Relaxed structures from a DFT study of interstitial P in SiC (P63mc); 4H polytype

They can include metastable forms, forms that only their symmetry keeps from distorting, and reference structures, such as a clean host or a free molecule. Many lattices were held, and may come from another functional.

A supercell with the defect (36 C, 1 P and 36 Si atoms, charge +3), relaxed in r2SCAN:
73
Lattice="9.228 0 0 4.614 7.9917 0 0 0 10.0714" pbc="T T T"
Si 9.231 5.33 0
Si 12.301 5.33 0
Si 10.766 7.988 0
C 10.766 2.701 1.847
C 7.721 7.973 1.847
C 13.81 7.974 1.847
C 6.152 0.001 1.89
C 4.637 2.678 1.869
C 7.666 2.677 1.869
C 3.077 5.328 1.89
C 6.152 5.301 1.869
C 9.227 5.328 1.89
Si 3.108 1.795 2.367
Si 9.196 1.795 2.366
Si 6.152 7.067 2.367
Si 6.152 1.77 2.498
Si 4.609 4.443 2.498
Si 7.695 4.443 2.498
Si 10.766 4.456 2.493
Si 9.241 7.096 2.492
Si 12.29 7.096 2.493
P 1.537 0.888 3.831
C 3.027 1.747 4.413
C 9.277 1.749 4.414
C 6.152 1.768 4.402
C 4.607 4.444 4.402
C 7.697 4.444 4.402
C 10.766 4.472 4.399
C 9.255 7.088 4.399
C 12.276 7.088 4.399
C 6.151 7.16 4.414
Si 6.152 0 5.051
Si 4.657 2.688 5.066
Si 7.648 2.689 5.066
Si 3.076 5.329 5.051
Si 6.151 5.279 5.066
Si 9.228 5.328 5.051
Si 10.766 2.837 5.172
Si 7.84 7.906 5.172
Si 13.692 7.905 5.173
C 4.608 2.661 6.921
C 7.696 2.661 6.921
C 6.152 5.335 6.921
C 9.229 5.329 6.923
C 12.303 5.329 6.923
C 10.766 7.99 6.923
C 10.766 2.674 6.972
C 7.698 7.987 6.972
C 13.833 7.987 6.972
Si 1.538 0.888 7.577
Si 4.636 0.894 7.58
Si 7.667 0.894 7.58
Si 3.092 3.569 7.58
Si 6.152 3.552 7.553
Si 9.212 3.569 7.58
Si 4.607 6.194 7.58
Si 7.696 6.193 7.58
Si 10.766 6.216 7.568
C 1.538 0.888 9.446
C 4.622 0.893 9.449
C 7.682 0.893 9.448
C 3.084 3.557 9.448
C 6.152 3.552 9.428
C 9.22 3.557 9.449
C 4.614 6.207 9.449
C 7.69 6.206 9.448
C 10.766 6.216 9.452
Si 4.623 2.669 10.049
Si 7.681 2.669 10.049
Si 10.766 2.678 10.031
Si 6.152 5.317 10.049
Si 7.702 7.985 10.031
Si 13.83 7.985 10.031

A supercell with the defect (128 C, 1 P and 128 Si atoms, charge +3), relaxed in r2SCAN:
257
Lattice="12.304 0 0 6.152 10.6556 0 0 0 20.1428" pbc="T T T"
C 13.842 2.704 1.84
C 9.263 10.636 1.84
C 18.422 10.636 1.842
C 6.157 0.001 1.882
C 9.223 0.001 1.882
C 4.639 2.678 1.863
C 7.69 2.665 1.883
C 10.741 2.677 1.862
C 3.079 5.332 1.882
C 6.153 5.327 1.883
C 9.227 5.327 1.883
C 12.3 5.331 1.882
C 4.612 7.987 1.882
C 7.689 7.964 1.861
C 10.767 7.986 1.882
C 13.842 7.992 1.885
Si 3.11 1.796 2.362
Si 12.272 1.796 2.362
Si 7.691 9.73 2.362
Si 6.162 1.774 2.5
Si 9.219 1.774 2.5
Si 4.617 4.45 2.5
Si 7.69 4.44 2.506
Si 10.765 4.449 2.499
Si 13.843 4.466 2.488
Si 6.146 7.098 2.499
Si 9.235 7.098 2.499
Si 12.307 7.106 2.506
Si 15.379 7.106 2.506
Si 10.789 9.755 2.488
Si 13.843 9.766 2.506
Si 16.897 9.756 2.489
P 1.539 0.889 3.836
C 3.025 1.747 4.416
C 12.357 1.747 4.42
C 6.142 1.772 4.406
C 9.241 1.772 4.406
C 4.605 4.434 4.406
C 7.692 4.441 4.407
C 10.779 4.435 4.405
C 13.844 4.485 4.401
C 6.155 7.118 4.406
C 9.23 7.118 4.405
C 12.309 7.107 4.407
C 15.38 7.107 4.407
C 10.805 9.748 4.401
C 16.885 9.749 4.402
C 7.691 9.829 4.421
C 13.845 9.767 4.408
Si 6.18 -0.001 5.048
Si 9.203 0 5.048
Si 7.69 2.672 5.042
Si 6.159 5.324 5.042
Si 9.221 5.324 5.043
Si 12.293 5.353 5.048
Si 15.393 5.353 5.048
Si 4.601 7.97 5.048
Si 10.782 7.97 5.048
Si 13.844 7.993 5.043
Si 4.666 2.694 5.074
Si 10.715 2.694 5.074
Si 7.691 7.932 5.074
Si 13.842 2.847 5.175
Si 9.385 10.564 5.175
Si 18.302 10.567 5.175
C 6.154 -0.001 6.927
C 9.227 0 6.927
C 4.608 2.661 6.933
C 7.69 2.662 6.923
C 10.772 2.661 6.933
C 3.076 5.33 6.927
C 6.15 5.328 6.923
C 9.229 5.328 6.923
C 12.304 5.33 6.927
C 4.613 7.991 6.927
C 7.69 7.998 6.933
C 10.768 7.99 6.927
C 13.842 7.992 6.924
C 13.842 2.676 6.978
C 9.238 10.65 6.978
C 18.447 10.65 6.978
Si 1.538 0.888 7.597
Si 4.641 0.892 7.598
Si 7.689 0.888 7.572
Si 10.738 0.892 7.598
Si 3.093 3.573 7.598
Si 6.16 3.556 7.571
Si 9.218 3.556 7.571
Si 12.285 3.573 7.598
Si 4.614 6.215 7.572
Si 7.689 6.204 7.572
Si 10.764 6.215 7.572
Si 13.841 6.221 7.571
Si 6.142 8.853 7.598
Si 9.237 8.853 7.598
Si 12.308 8.876 7.571
Si 15.375 8.876 7.571
C 1.536 0.886 9.461
C 4.615 0.888 9.465
C 7.688 0.886 9.453
C 10.761 0.888 9.465
C 6.15 3.55 9.451
C 9.226 3.55 9.451
C 3.077 3.552 9.465
C 12.299 3.552 9.465
C 4.612 6.214 9.453
C 7.688 6.214 9.451
C 10.764 6.214 9.453
C 13.84 6.214 9.453
C 6.15 8.874 9.465
C 9.226 8.874 9.465
C 12.302 8.878 9.453
C 15.378 8.878 9.453
Si 4.617 2.666 10.094
Si 7.689 2.662 10.085
Si 10.76 2.666 10.094
Si 13.841 2.667 10.094
Si 6.15 5.327 10.085
Si 9.228 5.327 10.085
Si 12.303 5.333 10.09
Si 15.379 5.333 10.09
Si 7.689 7.985 10.094
Si 10.77 7.988 10.09
Si 13.841 7.991 10.085
Si 16.912 7.988 10.09
Si 9.231 10.653 10.094
Si 12.308 10.652 10.09
Si 15.374 10.652 10.09
Si 18.452 10.653 10.094
C 0 0 11.965
C 3.076 0 11.965
C 6.153 -0.001 11.964
C 9.227 -0.001 11.964
C 1.538 2.664 11.965
C 4.615 2.664 11.966
C 7.69 2.664 11.961
C 10.764 2.664 11.966
C 3.076 5.329 11.964
C 6.152 5.327 11.961
C 9.227 5.327 11.961
C 12.304 5.329 11.964
C 4.613 7.991 11.964
C 7.69 7.99 11.966
C 10.767 7.991 11.964
C 13.842 7.991 11.962
Si 3.078 1.777 12.597
Si 6.154 1.776 12.596
Si 9.227 1.776 12.596
Si 12.304 1.777 12.597
Si 4.615 4.442 12.596
Si 7.69 4.44 12.594
Si 10.766 4.442 12.596
Si 13.843 4.443 12.597
Si 6.151 7.103 12.596
Si 9.23 7.103 12.596
Si 12.306 7.105 12.597
Si 15.379 7.105 12.597
Si 7.691 9.767 12.597
Si 10.768 9.767 12.597
Si 13.843 9.767 12.597
Si 16.917 9.767 12.596
C 3.078 1.778 14.483
C 6.155 1.777 14.483
C 9.229 1.777 14.483
C 12.306 1.778 14.483
C 4.616 4.443 14.483
C 7.692 4.441 14.482
C 10.768 4.443 14.483
C 13.844 4.442 14.484
C 6.153 7.105 14.483
C 9.231 7.105 14.483
C 12.307 7.106 14.484
C 15.381 7.106 14.484
C 7.692 9.769 14.483
C 10.769 9.769 14.484
C 13.844 9.768 14.484
C 16.919 9.769 14.483
Si 0 0 15.1
Si 3.078 0 15.1
Si 6.154 0 15.102
Si 9.228 0 15.102
Si 1.539 2.666 15.1
Si 4.617 2.666 15.099
Si 7.691 2.664 15.101
Si 10.765 2.666 15.099
Si 3.077 5.33 15.102
Si 6.153 5.329 15.101
Si 9.229 5.329 15.101
Si 12.305 5.33 15.102
Si 4.614 7.992 15.102
Si 7.691 7.991 15.099
Si 10.768 7.992 15.102
Si 13.843 7.993 15.105
C -0.001 -0.001 16.988
C 3.078 -0.001 16.988
C 6.154 -0.001 16.99
C 9.226 -0.001 16.99
C 1.538 2.666 16.989
C 4.616 2.665 16.987
C 7.69 2.663 16.989
C 10.764 2.665 16.987
C 6.152 5.328 16.989
C 9.229 5.328 16.989
C 12.304 5.33 16.99
C 15.38 5.33 16.99
C 4.612 7.991 16.99
C 7.69 7.989 16.987
C 10.768 7.991 16.99
C 13.842 7.992 16.994
Si 1.537 0.887 17.6
Si 4.618 0.889 17.602
Si 7.689 0.888 17.612
Si 10.761 0.888 17.602
Si 3.079 3.555 17.602
Si 6.154 3.553 17.607
Si 9.224 3.553 17.607
Si 12.3 3.555 17.602
Si 4.614 6.215 17.612
Si 7.689 6.212 17.607
Si 10.765 6.215 17.612
Si 13.841 6.216 17.614
Si 6.15 8.875 17.602
Si 9.229 8.875 17.602
Si 12.304 8.879 17.614
Si 15.379 8.879 17.614
C 1.536 0.886 19.504
C 4.619 0.89 19.502
C 7.688 0.887 19.513
C 10.757 0.89 19.502
C 3.081 3.555 19.502
C 6.156 3.554 19.507
C 9.22 3.554 19.507
C 12.295 3.555 19.502
C 4.613 6.214 19.513
C 7.688 6.207 19.507
C 10.763 6.214 19.513
C 13.84 6.214 19.515
C 6.149 8.87 19.502
C 9.227 8.87 19.502
C 12.302 8.878 19.515
C 15.378 8.878 19.515
Si 4.624 2.669 20.098
Si 7.689 2.663 20.125
Si 10.754 2.669 20.097
Si 13.841 2.677 20.078
Si 6.151 5.327 20.125
Si 9.227 5.327 20.124
Si 12.302 5.331 20.122
Si 15.38 5.331 20.123
Si 7.689 7.978 20.097
Si 10.768 7.988 20.122
Si 13.841 7.991 20.129
Si 16.914 7.988 20.123
Si 9.239 10.648 20.078
Si 18.443 10.648 20.078
Si 12.307 10.654 20.123
Si 15.375 10.654 20.123

A supercell with the defect (36 C, 1 P and 36 Si atoms, charge +3), relaxed in HSE06 with r2SCAN's correction to the forces for the k-mesh:
73
Lattice="9.2062 0 0 4.6031 7.9728 0 0 0 10.0483" pbc="T T T"
C 10.74 2.691 1.846
C 7.701 7.955 1.846
C 13.78 7.955 1.846
C 6.137 0 1.884
C 4.629 2.672 1.862
C 7.645 2.672 1.861
C 3.069 5.314 1.884
C 6.137 5.285 1.862
C 9.205 5.314 1.884
Si 3.109 1.795 2.359
Si 9.171 1.795 2.359
Si 6.14 7.045 2.36
Si 6.14 1.767 2.491
Si 4.6 4.434 2.491
Si 7.679 4.434 2.491
Si 10.743 4.446 2.486
Si 9.222 7.081 2.486
Si 12.264 7.081 2.486
P 1.535 0.887 3.821
C 3.026 1.748 4.399
C 9.262 1.75 4.399
C 6.143 1.769 4.389
C 4.602 4.439 4.389
C 7.685 4.439 4.389
C 10.747 4.468 4.386
C 9.24 7.076 4.386
C 12.253 7.077 4.386
C 6.143 7.15 4.4
Si 6.14 0.003 5.037
Si 3.071 5.319 5.037
Si 9.209 5.318 5.037
Si 4.645 2.683 5.05
Si 7.636 2.684 5.05
Si 6.14 5.273 5.051
Si 10.743 2.834 5.16
Si 7.825 7.889 5.16
Si 13.662 7.889 5.16
C 4.597 2.654 6.903
C 7.679 2.654 6.902
C 6.138 5.323 6.903
C 9.208 5.316 6.906
C 12.274 5.316 6.906
C 10.741 7.971 6.906
C 10.742 2.667 6.956
C 7.681 7.968 6.956
C 13.802 7.968 6.956
Si 6.135 3.541 7.531
Si 10.738 6.199 7.549
Si 1.532 0.883 7.56
Si 4.624 0.889 7.562
Si 7.647 0.889 7.561
Si 3.083 3.558 7.561
Si 9.188 3.558 7.562
Si 4.595 6.176 7.562
Si 7.676 6.176 7.561
C 1.528 0.881 9.425
C 4.605 0.885 9.427
C 7.657 0.886 9.426
C 3.071 3.543 9.426
C 6.131 3.538 9.402
C 9.192 3.543 9.427
C 4.597 6.187 9.427
C 7.665 6.186 9.426
C 10.734 6.196 9.428
Si 4.61 2.661 10.023
Si 7.658 2.661 10.023
Si 10.737 2.669 10.009
Si 6.134 5.301 10.023
Si 9.206 5.315 10.047
Si 12.268 5.315 10.047
Si 7.68 7.964 10.009
Si 10.737 7.967 10.047
Si 13.794 7.964 10.01

A supercell with the defect (36 C, 1 P and 36 Si atoms, charge +3), relaxed in PBEsol with r2SCAN's correction to the forces for the k-mesh:
73
Lattice="9.2371 0 0 4.6185 7.9995 0 0 0 10.0796" pbc="T T T"
Si 9.237 5.333 0
Si 12.309 5.333 0
Si 10.773 7.993 0
C 6.158 0 1.89
C 4.65 2.684 1.865
C 7.665 2.684 1.865
C 10.777 2.698 1.856
C 3.08 5.332 1.89
C 6.158 5.295 1.864
C 9.236 5.332 1.89
C 7.726 7.983 1.856
C 13.828 7.983 1.856
Si 3.128 1.806 2.366
Si 9.192 1.807 2.365
Si 6.161 7.058 2.365
Si 6.16 1.772 2.5
Si 4.615 4.449 2.5
Si 7.706 4.449 2.501
Si 10.779 4.462 2.497
Si 9.254 7.104 2.497
Si 12.305 7.104 2.497
P 1.538 0.888 3.801
C 3.041 1.757 4.412
C 6.164 1.775 4.403
C 9.289 1.759 4.412
C 4.618 4.455 4.402
C 7.711 4.455 4.403
C 10.783 4.485 4.4
C 9.273 7.099 4.4
C 12.292 7.1 4.4
C 6.163 7.169 4.412
Si 6.161 0.004 5.054
Si 4.661 2.693 5.066
Si 7.662 2.693 5.066
Si 3.082 5.337 5.054
Si 6.16 5.292 5.066
Si 9.24 5.336 5.054
Si 10.78 2.84 5.173
Si 7.848 7.92 5.173
Si 13.711 7.918 5.174
C 4.613 2.662 6.925
C 7.705 2.662 6.925
C 6.159 5.341 6.925
C 9.239 5.334 6.929
C 12.315 5.334 6.929
C 10.777 7.997 6.929
C 10.778 2.675 6.98
C 7.706 7.994 6.981
C 13.848 7.995 6.981
Si 1.538 0.886 7.583
Si 4.639 0.892 7.585
Si 7.673 0.892 7.585
Si 3.093 3.569 7.585
Si 6.156 3.553 7.551
Si 9.219 3.569 7.585
Si 4.61 6.197 7.585
Si 7.702 6.197 7.585
Si 10.775 6.219 7.573
C 6.151 3.55 9.429
C 1.533 0.883 9.457
C 4.62 0.888 9.458
C 7.683 0.888 9.458
C 3.08 3.554 9.457
C 9.223 3.554 9.458
C 4.611 6.208 9.458
C 7.691 6.207 9.457
C 10.77 6.216 9.459
Si 10.773 2.676 10.042
Si 7.704 7.991 10.042
Si 13.841 7.991 10.042
Si 4.625 2.67 10.052
Si 7.683 2.67 10.052
Si 6.154 5.318 10.052
